Ti3RuAg4 (P4/mmm)

This crystal was modelled from Ti3RuPd4 (P4/mmm; itself a constructed crystal) by replacing Pd by Ag.

We optimised the atoms and lattice with plane-wave r2SCAN in our DFT code, keeping the symmetry. For comparison we relaxed it with PBEsol (our DFT code).

Computing times, on virtual CPUs of a shared AMD EPYC server
Method | k-points | One run
r2SCAN (our DFT code) | 12×12×3 | 1.9 min on 1 CPU
r2SCAN (VASP) | 12×12×3 | not given
PBEsol (our DFT code) | 12×12×3 | 63 s on 1 CPU
OFR2 (VASP) | 12×12×3 | not given
r2SCAN+D3(BJ)-ATM (our DFT code) | 12×12×3 | 65 s on 1 CPU
PBEsol+DMFT (w2dynamics) | 12×12×4 | not given
One run is the wall time to compute the 8-atom cell from scratch, at fixed geometry with those k-points, plus any analysis of its bands, orbitals and charges, which differs between methods. DMFT's k-points and times are for primitive cells, which can have fewer atoms, and one run covers its bands and all the iterations of its loop.

r2SCAN tends to overstate a metal's moments. The density of states is a broadened average over interpolated bands, and can be 20% or more from the value at the Fermi level itself. Bulk Ti3RuAg4 was computed with parallel spins. At its relaxed geometry under PBEsol, one antiparallel start ends within 15 meV per magnetic atom, so the true order is left open. That test may not hold for r2SCAN, which finds much larger moments.

The crystal is tetragonal (P4/mmm). Its primitive cell in JSON:
{"lattice_angstrom": [[3.2244, 0.0, 0.0], [0.0, 3.2244, 0.0], [0.0, 0.0, 12.5098]], "species": ["Ti", "Ti", "Ti", "Ru", "Ag", "Ag", "Ag", "Ag"], "fractional": [[0.0, 0.0, 0.0], [0.5, 0.5, 0.3861], [0.5, 0.5, 0.6139], [0.0, 0.0, 0.5], [0.0, 0.0, 0.2556], [0.0, 0.0, 0.7444], [0.5, 0.5, 0.1272], [0.5, 0.5, 0.8728]]}

At 0 K, PBEsol finds almost no stiffness against one strain.

Formation energy (eV/atom): r2SCAN gives −0.112, PBEsol gives −0.129
Spin moment per atom (μB): r2SCAN gives 0.09, PBEsol gives 0.06
Volume per atom (Å³): r2SCAN gives 16.26, PBEsol gives 15.80
Density of states at E_F (states/eV per atom): r2SCAN gives 0.67, PBEsol gives 0.79

It has no band gap in r2SCAN, and the states at the Fermi level are mainly Ti d. The hybrid HSE06 in our DFT code has no result, as its electronic state failed the program's own checks. The hybrid HSEsol in our DFT code has no result, as its electronic state failed the program's own checks. Dynamical mean-field theory (PBEsol+DMFT in w2dynamics; U = 4.7 eV and J = 0.62 eV on Ru d; U = 3.7 eV and J = 0.57 eV on Ti d) describes the paramagnet at 600 K. Such results depend on U and J. The paramagnet is a Fermi liquid. It has a mass enhancement of 1.4 and no large unscreened d moment.